Relaxed structures: SrZrO3/KTa0.75Nb0.25O3 on PbHfO3(001)

Each layer is strained to the substrate's lattice, and an alloy is one ordered cell. In a superlattice, the layers' middles were held while the interfaces relaxed.

Bulk SrZrO3, strained in its (001) plane, started from a⁻a⁻c⁻ tilts (SrZrO3), relaxed in r2SCAN:
{"group": "C2/c", "cell": {"a": 10.081, "b": 5.814, "c": 5.814, "beta": 124.9}, "sites": [["O", "4e", 0, 0.3051, 0.25], ["O", "8f", 0.2247, 0.0453, 0.1795], ["Sr", "4e", 0, 0.2554, 0.75], ["Zr", "4d", 0.25, 0.25, 0.5]]}

A superlattice of the two layers (11 K, 3 Nb, 72 O, 13 Sr, 8 Ta and 13 Zr atoms), relaxed in r2SCAN:
120
Lattice="5.814 0 0 0 5.814 0 0.0001 0 48.4145" pbc="T T T"
O 4.398 1.412 -0.002
K 2.852 0.019 1.995
O 2.884 2.907 2.034
K 5.724 2.923 1.998
O 0.102 5.812 1.954
O 4.395 1.413 3.935
O 4.393 4.41 3.936
Ta 5.637 0.006 3.956
O 1.463 1.486 3.983
Nb 2.692 2.914 3.959
O 1.466 4.34 3.984
O 0.016 0.003 5.928
K 2.864 0.003 5.95
O 2.947 2.909 5.941
K 5.749 2.909 5.948
Ta 0 0 7.903
O 1.455 1.455 7.903
O 4.359 1.455 7.903
Ta 2.907 2.907 7.903
O 1.455 4.359 7.903
O 4.359 4.359 7.903
O 0 0 9.876
K 2.907 0 9.883
K 0 2.907 9.883
O 2.907 2.907 9.88
Ta 0 0 11.854
O 1.449 1.449 11.854
O 4.365 1.449 11.854
Nb 2.907 2.907 11.854
O 1.449 4.365 11.854
O 4.365 4.365 11.854
O 0 0 13.833
K 2.907 0 13.826
K 0 2.907 13.826
O 2.907 2.907 13.828
Ta 0.008 0.166 15.802
O 1.425 1.427 15.795
O 4.395 1.433 15.815
Ta 2.909 3.075 15.805
O 1.485 4.342 15.791
O 4.333 4.332 15.816
K 2.947 0.06 17.745
O 2.838 2.88 17.767
K 0.065 2.963 17.768
O 0.011 5.782 17.778
O 4.349 1.48 19.681
Nb 3.109 2.924 19.748
O 4.315 4.371 19.707
Ta 0.164 0.012 19.761
O 1.459 1.392 19.84
O 1.457 4.423 19.848
O 3.024 2.837 21.663
O 5.57 5.81 21.66
Sr 3 0.09 21.757
K 0.073 2.939 21.758
O 1.755 4.628 23.534
O 1.314 1.62 23.674
Zr 2.904 2.901 23.817
Zr 0.064 5.783 23.801
O 4.196 1.258 23.986
O 4.566 4.182 24.075
O 0.395 0.051 25.845
Sr 5.802 2.739 25.82
O 2.521 3.033 25.846
Sr 2.95 5.672 25.789
O 4.158 1.24 27.564
O 4.59 4.133 27.6
Zr 2.923 2.914 27.9
Zr 0.001 5.81 27.897
O 1.256 1.657 28.193
O 1.666 4.563 28.223
Sr 2.873 0.17 29.94
O 3.344 2.793 29.948
Sr 0.041 3.074 29.933
O 5.381 5.715 29.947
O 1.251 1.657 31.672
O 1.656 4.564 31.672
Zr 0 0 31.995
Zr 2.907 2.907 31.995
O 4.158 1.25 32.318
O 4.563 4.157 32.318
O 0.434 0.105 34.048
Sr 5.778 2.738 34.048
O 2.473 3.012 34.048
Sr 2.943 5.645 34.048
O 4.158 1.25 35.777
O 4.563 4.157 35.777
Zr 0 0 36.1
Zr 2.907 2.907 36.1
O 1.251 1.657 36.423
O 1.656 4.564 36.423
Sr 2.871 0.169 38.152
O 3.341 2.802 38.152
Sr 0.036 3.076 38.152
O 5.38 5.709 38.152
O 1.249 1.658 39.887
O 1.658 4.566 39.884
Zr 5.81 0 40.199
Zr 2.91 2.908 40.198
O 4.153 1.245 40.526
O 4.569 4.151 40.525
O 0.414 0.1 42.258
Sr 5.781 2.736 42.27
O 2.49 3.015 42.251
Sr 2.938 5.643 42.266
O 4.123 1.216 44.044
O 4.596 4.127 44.061
Zr 2.881 2.895 44.298
Zr 0.021 5.804 44.303
O 1.183 1.722 44.567
O 1.715 4.627 44.578
Sr 2.911 0.099 46.408
O 3.212 2.822 46.351
Sr 5.777 2.991 46.407
O 5.536 5.781 46.388
O 1.392 1.424 48.148
O 1.412 4.418 48.139
Ta 5.767 0.036 48.396
Zr 2.886 2.952 48.388
O 4.396 4.409 48.394
